Relaxed structures: amorphous SiO2/HfO2 with an oxide layer of 50% Ac and 50% Ce

Each slab has the added oxide between SiO2 below and HfO2 above. Learned potentials melted, quenched and relaxed it. DFT then relaxed only its middle, for up to 12 steps.

A slab (Ac4Ce4Hf24O110Si24), relaxed in r2SCAN:
166
Lattice="10.5 0 0 0 10.5 0 0 0 30" pbc="T T F"
O 2.996 5.014 5.263
O 5.246 6.572 5.603
O 5.366 3.873 5.663
Si 4.455 5.193 5.965
O 0.257 4.085 6.227
O 7.318 8.254 6.198
Si 1.819 4.564 6.33
O 7.016 1.911 6.402
O 10.146 8.079 6.552
Si 5.887 7.631 6.688
O 3.101 0.407 6.784
Si 5.922 2.995 6.923
O 2.465 3.141 6.851
O 4.772 8.794 6.941
O 1.563 6.036 6.994
Si 8.675 8.676 7.036
O 8.685 10.321 7.085
Si 8.118 1.306 7.436
Si 0.922 7.451 7.433
O 2.119 8.527 7.37
Si 3.167 1.871 7.532
O 9.255 2.443 7.547
Si 3.418 9.474 7.517
O 4.248 5.209 7.623
O 4.739 2.2 7.68
Si 10.026 3.853 7.68
O 6.521 4.073 8.014
O 9.201 5.213 8.081
O 6.17 6.789 8.061
Si 5.619 5.339 8.534
O 8.483 7.932 8.461
O 0.644 3.569 8.834
O 7.323 1.287 8.851
O 0.328 7.123 8.926
O 2.486 1.594 8.987
Si 9.276 6.598 8.98
O 3.622 9.763 9.119
Si 3.015 0.475 10.061
O 9.63 1.913 10.233
O 5.779 5.407 10.151
Si 8.144 1.233 10.298
O 8.387 6.346 10.282
Si 0.171 3.152 10.398
O 8.405 10.168 10.666
O 1.681 0.033 10.907
O 4.168 0.941 11.064
Si 6.976 5.957 11.116
O 9.876 4.333 11.179
O 7.196 1.97 11.347
O 1.452 2.854 11.332
Ce 8.958 8.381 11.589
O 6.721 7.372 11.838
O 3.884 3.634 11.929
O 7.501 4.804 12.116
O 0.617 8.494 12.142
Ce 5.358 2.212 12.335
Si 1.201 9.992 12.344
Si 2.361 3.584 12.484
Si 9.125 4.876 12.541
O 9.481 6.49 12.66
O 1.883 5.025 12.929
O 0.003 0.281 13.136
O 2.507 9.813 13.294
O 8.485 9.117 13.56
O 2.399 2.513 13.775
O 4.982 0.369 13.858
O 9.527 4.295 13.958
Ac 1.045 6.786 14.121
O 8.151 1.168 14.221
Ac 6.208 8.052 14.22
Si 9.2 10.495 14.152
O 5.695 3.411 14.25
Si 3.628 10.19 14.39
O 6.859 5.867 14.849
O 3.943 8.837 15.22
Si 5.88 4.664 15.282
Si 2.31 2.17 15.35
O 2.924 0.643 15.541
O 4.438 5.386 15.647
O 9.812 10.101 15.657
Ac 6.521 1.571 15.932
O 9.842 7.001 15.936
O 6.924 9.462 15.92
O 1.86 5.298 16.049
O 0.886 2.226 16.056
O 3.384 3.052 16.215
Ac 8.906 4.657 16.314
Si 3.265 4.644 16.475
O 6.507 3.977 16.597
O 1.621 7.8 16.725
O 8.661 2.267 16.913
Hf 10.167 1.112 17.19
Hf 10.014 8.502 17.157
Ce 3.011 9.335 17.43
O 1.002 9.993 17.573
Hf 6.76 9.169 17.82
O 5.479 0.284 17.99
Hf 1.51 6.189 18.002
O 5.081 8.019 18.031
O 0.23 4.7 18.083
O 3.196 4.966 18.101
O 8.232 7.728 18.074
O 8.592 10.335 18.191
O 3.115 0.614 18.957
O 8.454 4.359 18.977
O 0.125 7.615 18.98
O 0.032 1.22 19.226
O 2.818 7.749 19.218
O 5.071 3.826 19.385
Hf 5.035 0.703 19.91
O 6.677 9.037 19.948
O 6.842 1.597 19.99
Hf 10.3 4.282 19.986
Hf 4.974 7.663 20
Hf 8.679 0.727 20.087
Hf 3.236 4.247 20.146
O 1.513 5.641 20.124
Hf 8.296 7.615 20.117
O 1.507 3.091 20.192
Ce 6.89 4.065 20.191
O 6.644 6.448 20.166
Hf 1.836 1.062 20.356
Hf 1.372 7.803 20.621
O 3.874 2.226 20.825
O 9.248 2.62 20.847
O 4.095 5.972 20.848
O 9.433 6.015 20.838
O 9.176 9.39 20.817
O 4.326 9.493 20.8
O 1.315 9.687 20.787
O 2.71 0.74 22.434
O 7.961 0.74 22.423
O 2.712 4.218 22.432
O 7.962 4.217 22.424
O 2.724 7.728 22.429
O 7.975 7.728 22.419
O 5.239 0.73 22.629
O 10.492 0.73 22.63
O 5.241 4.223 22.628
O 10.492 4.223 22.63
O 0.002 7.727 22.62
O 5.25 7.727 22.617
Hf 4.123 2.477 22.92
Hf 9.375 2.476 22.913
Hf 4.136 5.976 22.911
Hf 9.388 5.975 22.906
Hf 4.135 9.478 22.913
Hf 9.388 9.477 22.905
Hf 1.465 0.728 24.02
Hf 6.718 0.729 24.012
Hf 1.467 4.223 24.02
Hf 6.718 4.223 24.012
Hf 1.473 7.725 24.013
Hf 6.725 7.726 24.005
O 0.318 2.476 24.443
O 2.761 2.479 24.401
O 5.57 2.478 24.441
O 8.012 2.478 24.392
O 0.328 5.979 24.437
O 2.769 5.976 24.384
O 5.58 5.981 24.433
O 8.02 5.975 24.375
O 0.328 9.473 24.436
O 2.769 9.479 24.385
O 5.581 9.474 24.435
O 8.02 9.48 24.374

A slab (Ac4Ce4Hf24O110Si24), relaxed in r2SCAN:
166
Lattice="10.5 0 0 0 10.5 0 0 0 30" pbc="T T F"
O 10.183 8.895 5.304
O 0.717 1.18 5.527
O 9.416 6.224 5.575
O 10.373 3.712 5.652
O 7.665 4.291 5.924
O 4.187 0.811 6.021
Si 0.645 10.102 5.999
O 5.076 3.48 6.067
Si 9.2 7.764 6.07
O 7.568 8.087 6.123
O 2.51 2.918 6.203
Si 9.216 4.729 6.228
O 2.205 9.547 6.154
Si 0.905 2.618 6.329
O 4.89 8.663 6.477
Si 3.995 2.358 6.595
O 5.842 6.102 6.634
Si 6.223 4.49 6.672
Si 3.746 9.859 6.695
Si 6.169 7.696 6.932
O 10.27 10.38 7.332
O 9.73 7.758 7.604
O 0.59 2.769 7.949
O 9.373 4.705 7.859
O 4.166 2.169 8.216
O 6.368 3.982 8.2
Si 9.988 9.17 8.346
O 3.679 10.112 8.315
O 6.127 0.39 8.497
O 6.428 7.874 8.556
Si 10.389 3.931 8.871
Si 4.596 0.791 8.978
O 0.977 9.071 8.966
O 8.571 9.499 9.023
O 1.105 4.961 9.233
Si 7.488 0.167 9.387
O 2.729 7.184 9.43
O 8.36 1.523 9.485
Si 5.884 4.299 9.688
O 4.282 4.19 9.897
O 6.4 5.751 10.081
Si 1.878 5.998 10.148
Si 6.409 7.34 10.093
Si 1.803 8.377 10.171
O 9.771 3.498 10.28
O 4.5 0.818 10.588
O 6.581 3.27 10.716
Si 9.135 2.108 10.788
O 0.908 7.106 10.945
O 5.076 7.87 10.879
O 6.891 10.39 10.889
O 7.701 7.723 11.012
O 2.346 9.362 11.257
O 10.189 1.04 11.411
Si 3.612 3.929 11.37
O 2.628 5.284 11.42
O 2.615 2.724 11.533
Si 5.58 0.331 11.73
O 8.214 2.283 12.143
Si 6.446 3.097 12.35
O 4.861 3.966 12.439
Si 4.84 8.039 12.493
Si 7.77 7.881 12.648
Ac 2.19 0.786 12.703
O 5.845 1.577 12.722
O 4.858 9.703 12.667
Hf 9.024 0.496 13.097
O 7.884 9.437 13.06
O 6.241 7.422 13.155
O 3.686 7.255 13.265
Ce 1.372 6.227 13.37
O 8.899 7.069 13.406
O 7.035 3.966 13.589
O 0.248 10.497 13.854
O 2.635 4.71 14.452
O 10.331 5.267 14.523
O 0.74 2.624 14.734
O 1.152 7.711 14.672
O 8.65 1.425 14.789
Ac 5.311 5.407 14.757
O 3.293 2.183 15.076
Ce 8.851 3.702 15.077
Si 2.129 3.335 15.264
Ce 9.455 7.205 15.665
O 9.401 9.253 15.839
Ce 10.367 0.606 16.023
O 7.914 5.633 16.124
O 5.221 7.473 16.069
O 7.165 3.174 16.48
Ac 2.579 7.861 16.684
Ac 5.067 1.826 16.756
O 1.89 3.781 16.807
O 4.647 4.249 16.894
O 1.36 9.97 17.016
O 0.583 6.523 17.069
Si 5.693 8.577 17.141
O 4.53 9.777 17.064
O 9.677 3.712 17.213
O 7.207 9.102 17.321
Hf 7.831 4.464 18.016
Hf 0.733 4.753 18.116
O 9.645 0.541 18.243
O 2.766 6.03 18.592
O 5.223 8.053 18.634
O 2.801 0.806 18.802
Hf 4.362 4.771 18.75
O 6.186 5.615 18.798
O 6.027 0.457 18.882
O 9.368 5.597 18.902
Hf 8.065 9.977 19.042
Hf 0.858 10.19 19.033
O 2.362 8.71 19.177
O 7.241 3.098 19.312
Hf 4.225 9.842 19.361
O 9.965 8.798 19.486
O 4.456 2.959 19.588
O 1.654 3.619 19.583
O 7.625 8.3 20.052
Hf 6.215 1.846 20.379
Hf 2.588 2.086 20.353
Hf 9.398 7.01 20.351
Hf 2.714 7.114 20.395
Hf 6.066 7.073 20.353
O 4.31 5.804 20.746
O 0.843 6.365 20.744
O 7.751 0.561 20.76
O 1.077 0.703 20.752
O 4.347 8.426 20.819
O 4.355 0.742 20.885
O 7.747 5.964 20.938
O 2.589 1.897 22.494
O 6.088 1.894 22.494
O 9.594 1.899 22.495
O 2.587 7.146 22.492
O 6.091 7.143 22.49
O 9.599 7.149 22.493
O 2.585 4.619 22.69
O 6.088 4.617 22.687
O 9.589 4.62 22.687
O 2.59 9.87 22.693
O 6.089 9.867 22.688
O 9.591 9.869 22.692
Hf 0.84 0.484 22.98
Hf 4.338 0.483 22.979
Hf 7.838 0.481 22.979
Hf 0.838 5.736 22.976
Hf 4.336 5.731 22.972
Hf 7.837 5.731 22.974
Hf 2.585 3.146 24.079
Hf 6.085 3.145 24.079
Hf 9.588 3.148 24.079
Hf 2.589 8.395 24.079
Hf 6.089 8.393 24.077
Hf 9.591 8.397 24.081
O 4.34 7.098 24.446
O 7.839 7.1 24.446
O 4.337 1.85 24.452
O 7.834 1.85 24.45
O 0.838 1.855 24.452
O 0.834 4.297 24.506
O 4.337 4.291 24.5
O 7.837 4.292 24.501
O 0.838 7.103 24.453
O 0.841 9.545 24.509
O 4.34 9.54 24.504
O 7.837 9.541 24.505

A slab (Ac4Ce4Hf24O110Si24), relaxed in r2SCAN:
166
Lattice="10.5 0 0 0 10.5 0 0 0 30" pbc="T T F"
O 1.71 0.561 5.383
O 2.025 3.406 5.511
O 8.828 3.955 5.822
O 2.77 6.049 5.773
O 9.518 6.581 5.763
O 4.935 7.755 5.886
O 2.35 8.626 5.891
O 10.242 9.147 5.857
Si 1.447 2 6.104
O 10.325 1.927 6.227
Si 1.227 9.735 6.226
O 7.623 1.511 6.332
Si 3.375 7.465 6.341
O 7.717 8.217 6.438
Si 2.111 4.739 6.487
Si 9.323 7.994 6.545
Si 8.882 2.516 6.599
Si 9.522 5.212 6.606
Si 6.15 8.318 6.857
O 5.924 9.937 6.95
O 0.576 4.932 6.985
Si 6.875 0.625 7.498
O 2.175 1.933 7.561
O 3.033 4.495 7.782
O 1.116 10.161 7.816
O 8.635 5.38 7.973
O 3.365 7.484 7.967
O 9.944 7.774 8.051
O 8.842 2.826 8.197
O 5.944 7.46 8.237
O 8.086 10.448 8.343
O 5.98 1.523 8.49
Si 1.67 0.915 8.714
Si 8.258 4.146 8.948
Si 4.543 7.228 9.056
O 6.67 3.954 9.171
O 0.207 1.256 9.389
Si 3.425 4.396 9.358
Si 9.275 0.381 9.508
O 2.937 0.543 9.584
Si 5.824 2.662 9.614
O 4.29 3.06 9.606
O 4.347 5.71 9.632
Si 10.232 7.991 9.622
O 1.285 7.755 9.994
O 9.78 9.469 10.089
O 3.983 8.217 10.207
O 8.928 4.415 10.414
O 9.246 7.018 10.438
O 2.224 4.06 10.45
O 8.58 1.165 10.732
Si 2.539 8.014 11.011
O 6.281 2.259 11.106
Si 3.139 0.325 11.158
O 4.701 0.063 11.414
Si 9.033 5.736 11.371
O 2.301 9.544 11.664
O 2.383 1.589 11.865
Si 7.513 1.561 11.879
Si 2.429 3.269 11.893
O 6.196 8.204 11.911
O 7.647 5.915 12.215
O 2.724 6.99 12.169
O 10.334 5.734 12.365
Si 5.661 9.671 12.375
O 6.998 0.136 12.551
O 3.765 3.628 12.633
O 1.07 3.466 12.848
Si 6.675 7.021 12.993
O 8.155 2.384 13.078
Si 0.628 4.89 13.561
O 5.386 6.349 13.677
O 0.806 8.666 13.716
Ac 0.324 0.56 13.784
O 5.007 9.55 13.837
O 7.684 7.792 14.035
O 1.88 5.524 14.331
Ac 3.208 7.758 14.364
O 9.906 4.905 14.651
Ce 9.885 7.575 14.651
Ac 4.478 4.171 14.761
Ce 8.194 3.548 15.117
O 9.382 9.529 15.227
Ac 7.073 10.1 15.244
O 9.604 1.911 15.304
O 6.394 2.141 15.717
O 6.731 5.102 15.747
O 1.211 0.635 16.023
O 3.867 6.062 16.177
O 0.999 7.481 16.235
O 6.03 8.272 16.57
O 1.429 3.697 16.706
O 3.272 9.114 16.846
Hf 5.689 6.393 16.991
Hf 0.207 2.117 17.052
O 8.992 3.464 17.187
Ce 1.718 5.631 17.311
O 4.924 3.819 17.45
Ce 1.305 9.38 17.492
O 6.926 0.152 17.741
Hf 6.003 2.045 17.683
O 4.408 0.882 18.038
Hf 4.936 9.322 18.14
O 9.718 0.755 18.323
O 10.106 5.774 18.466
O 9.917 8.631 18.47
O 6.847 5.808 18.636
O 4.604 7.299 18.597
O 1.583 1.613 18.655
O 1.696 7.598 18.939
Hf 8.595 4.38 18.963
O 3.171 5.207 19.04
O 6.886 3.178 19.112
Hf 8.351 9.767 19.116
Hf 4.969 4.283 19.403
O 6.49 8.853 19.494
O 3.668 9.575 19.736
Hf 3.15 1.066 19.762
O 9.955 3.276 19.809
Hf 10.327 7.042 20.005
O 4.367 2.607 20.081
Hf 10.381 1.447 20.213
Hf 3.201 6.933 20.155
Hf 6.931 7.057 20.317
O 8.633 8.162 20.461
O 8.697 0.414 20.681
O 8.541 5.674 20.651
O 1.502 0.388 20.802
O 5.11 5.877 20.762
O 1.477 6.049 20.819
O 3.295 1.699 22.393
O 6.795 1.706 22.398
O 10.289 1.703 22.387
O 3.304 6.947 22.388
O 10.294 6.949 22.383
O 6.811 6.954 22.392
O 3.3 4.42 22.589
O 6.799 4.426 22.595
O 10.299 4.42 22.585
O 3.302 9.672 22.58
O 6.8 9.676 22.588
O 10.297 9.675 22.577
Hf 1.548 0.287 22.866
Hf 5.051 0.29 22.879
Hf 8.548 0.294 22.872
Hf 1.549 5.533 22.87
Hf 5.051 5.538 22.878
Hf 8.553 5.542 22.874
Hf 3.296 2.949 23.981
Hf 10.296 2.95 23.977
Hf 6.797 2.956 23.985
Hf 3.302 8.201 23.971
Hf 6.805 8.204 23.977
Hf 10.3 8.203 23.967
O 1.541 1.653 24.342
O 1.55 6.906 24.337
O 5.055 6.907 24.347
O 8.56 6.91 24.349
O 5.043 1.656 24.355
O 8.549 1.661 24.35
O 1.547 4.097 24.404
O 5.044 4.099 24.409
O 8.55 4.104 24.406
O 1.551 9.347 24.392
O 5.05 9.347 24.401
O 8.553 9.354 24.399

A slab (Ac4Ce4Hf24O110Si24), relaxed in r2SCAN:
166
Lattice="10.5 0 0 0 10.5 0 0 0 30" pbc="T T F"
O 8.546 9.016 5.244
O 9.991 1.163 5.441
O 8.214 6.169 5.474
O 1.482 3.083 5.869
O 9.409 3.753 5.886
Si 7.879 7.685 6.007
Si 9.007 10.452 5.995
O 6.736 4.058 6.07
O 7.59 0.715 6.212
Si 10.462 2.546 6.23
O 2.165 5.665 6.153
O 6.249 7.796 6.163
Si 8.198 4.75 6.316
O 4.088 3.887 6.49
O 3.49 7.952 6.456
Si 2.477 4.132 6.637
O 5.176 10.099 6.679
Si 4.969 8.501 6.901
Si 5.566 3.624 7.118
Si 2.273 7.023 7.051
O 0.841 7.789 7.1
Si 6.334 0.602 7.231
O 9.816 9.944 7.321
O 5.664 2.043 7.431
O 8.616 7.689 7.445
O 10.492 2.224 7.813
Si 10.016 8.405 7.821
O 8.33 4.993 7.933
O 2.137 4.033 8.222
O 5.89 4.426 8.517
O 4.992 8.235 8.489
O 6.987 0.029 8.596
O 2.608 6.528 8.576
Si 7.31 4.896 9.197
Si 0.025 1.388 9.263
Si 2.072 5.158 9.373
O 10.375 8.309 9.354
O 1.483 0.704 9.462
O 9.475 0.198 9.874
O 7.284 6.387 9.932
Si 4.338 8.705 9.91
O 0.513 5.109 9.977
O 2.759 9.05 10.025
Si 6.535 10.486 10.138
O 8.316 4.041 10.159
O 4.935 10.203 10.293
O 10.422 2.556 10.383
O 3.133 4.774 10.499
Si 9.899 4.065 10.611
O 7.078 9.043 10.594
Si 9.879 9.225 10.575
Si 1.991 10.303 10.731
O 6.935 1.365 10.866
O 4.662 7.598 11.018
Si 7.547 7.562 11.066
O 4.939 2.951 11.447
O 9.067 8.086 11.435
O 0.64 9.664 11.492
Si 3.876 4.141 11.813
O 2.629 0.56 11.977
Si 6.282 2.279 12.085
O 9.835 4.298 12.235
O 4.846 5.306 12.371
Si 5.141 6.875 12.433
O 6.776 7.067 12.385
O 7.251 3.492 12.658
O 2.76 3.746 12.879
O 6.022 1.242 13.267
Si 8.746 3.608 13.321
O 9.16 2.055 13.554
O 4.402 7.565 13.639
Ac 4.239 9.926 13.565
Ce 0.666 0.911 13.661
Ac 1.302 4.739 14.39
O 7.111 9.153 14.394
O 1.655 9.674 14.424
O 9.009 4.49 14.656
O 1.233 2.44 14.986
O 9.478 7.821 15.144
O 9.965 0.193 15.289
Ac 7.418 0.845 15.288
O 4.489 0.747 15.418
Si 7.896 8.256 15.457
O 7.347 6.787 15.98
Hf 0.522 9.076 16.015
O 2.821 5.062 16.257
Ce 9.149 5.892 16.681
O 8.121 9.208 16.793
Ce 4.626 3.885 16.886
O 0.287 4.59 16.873
O 0.641 7.177 16.98
O 5.594 9.343 17.014
O 2.569 9.44 16.968
O 6.225 2.136 17.136
Hf 4.166 0.183 17.219
O 3.427 2.336 17.323
Ac 0.934 2.058 17.483
O 0.281 10.099 17.773
Hf 1.803 5.675 18.001
O 6.462 4.484 18.286
Hf 6.888 9.226 18.462
O 8.801 3.471 18.64
O 3.814 5.063 18.571
O 8.003 0.555 18.752
O 8.076 7.351 18.76
O 2.535 7.425 18.909
Hf 1.715 9.28 18.936
O 2.731 0.521 18.954
Hf 6.977 2.42 18.976
O 5.434 0.148 19.181
O 1.605 3.942 19.175
O 5.559 7.759 19.384
Hf 6.601 5.995 19.523
O 10.467 6.046 19.492
O 0.067 1.744 19.931
O 5.122 2.619 19.955
O 0.058 9.119 20.218
Ce 10.042 3.868 20.268
Hf 3.603 4.027 20.349
Hf 9.193 0.39 20.379
Hf 4.033 0.757 20.445
Hf 3.874 7.267 20.422
Hf 9.339 7.476 20.37
O 5.134 5.576 20.756
O 3.069 9.223 20.793
O 7.985 9.152 20.804
O 8.003 2.099 20.873
O 8.079 5.754 20.878
O 2.77 2.256 20.975
O 2.598 5.729 20.97
O 3.952 0.445 22.529
O 9.204 0.447 22.537
O 3.951 3.948 22.53
O 9.201 3.95 22.537
O 3.953 7.447 22.529
O 9.204 7.446 22.536
O 1.424 0.452 22.728
O 6.676 0.454 22.728
O 1.423 3.951 22.725
O 6.675 3.953 22.729
O 1.425 7.451 22.727
O 6.677 7.453 22.73
Hf 2.538 2.202 23.013
Hf 7.79 2.203 23.02
Hf 2.539 5.701 23.014
Hf 7.791 5.702 23.022
Hf 2.54 9.201 23.014
Hf 7.792 9.202 23.021
Hf 5.203 0.45 24.114
Hf 10.456 0.451 24.12
Hf 5.204 3.951 24.114
Hf 10.456 3.951 24.119
Hf 5.204 7.451 24.115
Hf 10.456 7.45 24.119
O 1.102 2.202 24.541
O 3.909 2.199 24.484
O 6.35 2.202 24.542
O 9.16 2.203 24.493
O 1.103 5.7 24.54
O 3.911 5.703 24.485
O 6.35 5.701 24.542
O 9.161 5.703 24.496
O 1.102 9.202 24.54
O 3.91 9.199 24.487
O 6.35 9.204 24.541
O 9.162 9.198 24.494

A slab (Ac4Ce4Hf24O110Si24), relaxed in r2SCAN:
166
Lattice="10.5 0 0 0 10.5 0 0 0 30" pbc="T T F"
O 1.194 2.421 5.31
O 9.444 0.815 5.669
O 3.773 2.955 5.735
O 1.853 4.984 5.692
O 1.628 7.661 5.788
O 5.391 8.342 5.944
Si 2.246 3.444 6.028
O 3.962 6.274 6.014
O 7.312 9.922 5.968
O 5.031 0.62 6.084
Si 0.433 1.247 6.132
O 1.341 10.381 6.089
O 9.752 8.802 6.258
Si 2.404 6.354 6.383
O 6.418 5.698 6.515
Si 0.856 8.887 6.526
Si 8.786 10.09 6.521
Si 4.861 2.137 6.642
Si 5.823 9.786 6.557
O 6.269 3.005 6.654
Si 5.295 6.881 6.657
Si 6.443 4.4 7.507
O 0.125 1.775 7.635
O 2.088 3.343 7.626
O 2.34 6.485 8.012
O 1.108 8.76 8.124
O 8.699 10.322 8.137
O 4.353 1.982 8.193
O 5.719 9.681 8.186
O 5.27 7.155 8.259
O 5.158 4.375 8.502
O 7.704 4.504 8.538
Si 0.986 2.712 8.615
Si 1.553 7.498 9.025
Si 5.941 8.342 9.115
Si 4.909 3.008 9.343
O 0.121 3.906 9.262
O 7.573 8.322 9.409
Si 8.272 9.814 9.603
O 6.415 2.549 9.799
Si 7.795 3.454 9.834
O 0.51 6.536 9.796
O 1.047 1.673 9.903
O 2.543 8.217 10.095
O 8.923 2.299 10.162
Si 0.701 5.003 10.333
O 7.117 0.111 10.388
O 9.65 10.203 10.422
O 2.243 4.495 10.474
O 5.138 8.319 10.502
Si 10.123 1.254 10.629
O 4.195 3.008 10.807
Si 3.699 8.887 11.014
O 7.733 4.478 11.067
O 3.949 10.493 11.097
Si 2.981 3.716 11.716
O 0.083 4.894 11.809
Ce 5.833 0.775 11.856
O 10.332 1.446 12.231
O 2.226 2.428 12.432
O 3.385 8.42 12.52
Ce 8.773 4.121 12.837
O 7.531 2.034 12.871
O 3.226 4.702 12.921
O 6.365 9.476 12.939
Si 0.925 1.992 13.302
Si 2.887 8.35 14.033
O 0.149 3.239 14.064
O 5.368 1.914 14.197
O 9.413 5.686 14.221
O 1.275 8.175 14.167
Si 6.783 8.792 14.316
Si 6.919 2.351 14.369
Ac 1.479 5.562 14.358
O 1.326 1.078 14.57
O 7.354 3.904 14.599
O 3.483 6.98 14.683
O 6.507 7.221 14.695
O 8.339 8.987 14.827
O 3.301 9.555 15.042
O 7.719 1.515 15.527
O 5.976 9.633 15.53
Ac 3.537 1.341 15.678
Ce 8.385 6.477 15.841
Ce 0.76 9.167 16.192
O 10.238 7.21 16.306
Ac 10.007 2.564 16.426
Hf 7.755 10.182 16.474
O 1.848 4.011 16.594
Ac 4.717 7.669 16.57
O 9.667 0.16 16.798
O 1.899 0.449 17.246
O 2.356 7.994 17.155
O 8.396 4.448 17.381
O 7.566 8.152 17.352
O 6.796 0.469 18.049
Hf 2.253 4.257 18.498
O 3.509 5.952 18.516
O 3.262 2.423 18.602
O 5.822 2.885 18.705
O 0.31 8.862 18.665
O 0.644 2.632 18.829
O 5.311 8.895 18.85
O 0.867 5.79 18.932
O 6.314 6.018 18.914
Hf 7.263 4.162 18.977
Hf 2.038 7.55 19.047
Hf 2.021 0.887 19.15
Hf 7.097 7.936 19.275
Si 7.269 0.701 19.544
O 2.63 9.474 19.463
O 8.275 1.986 19.622
O 8.117 9.819 19.906
O 8.836 7.38 20.181
Hf 4.649 2.585 20.293
O 8.835 4.356 20.279
O 3.49 4.241 20.408
Hf 4.705 5.882 20.368
Hf 10.008 9.179 20.366
Hf 10.012 2.622 20.483
Hf 10.142 5.858 20.504
Hf 4.345 9.362 20.508
O 3.555 0.863 20.608
O 3.459 7.476 20.623
O 0.446 0.651 20.682
O 6.129 0.756 20.73
O 6.049 4.21 20.924
O 0.792 7.634 20.944
O 0.767 4.143 21.008
O 5.995 7.678 20.998
O 4.86 2.418 22.577
O 10.11 2.419 22.575
O 4.859 5.921 22.576
O 10.109 5.921 22.574
O 4.859 9.418 22.574
O 10.11 9.421 22.574
O 2.138 2.412 22.771
O 7.388 2.413 22.772
O 2.138 5.91 22.771
O 7.388 5.911 22.773
O 2.138 9.412 22.771
O 7.388 9.412 22.77
Hf 1.024 0.662 23.06
Hf 6.275 0.661 23.059
Hf 1.025 4.162 23.059
Hf 6.275 4.163 23.061
Hf 1.026 7.662 23.057
Hf 6.275 7.662 23.059
Hf 3.611 2.411 24.161
Hf 8.862 2.412 24.161
Hf 3.61 5.911 24.16
Hf 8.861 5.912 24.159
Hf 3.611 9.41 24.159
Hf 8.861 9.412 24.16
O 4.906 0.663 24.532
O 10.156 0.667 24.533
O 4.906 4.166 24.532
O 10.156 4.167 24.53
O 4.906 7.666 24.532
O 10.157 7.667 24.53
O 2.466 0.661 24.585
O 7.716 0.662 24.584
O 2.465 4.161 24.586
O 7.716 4.162 24.588
O 2.465 7.66 24.584
O 7.716 7.662 24.585
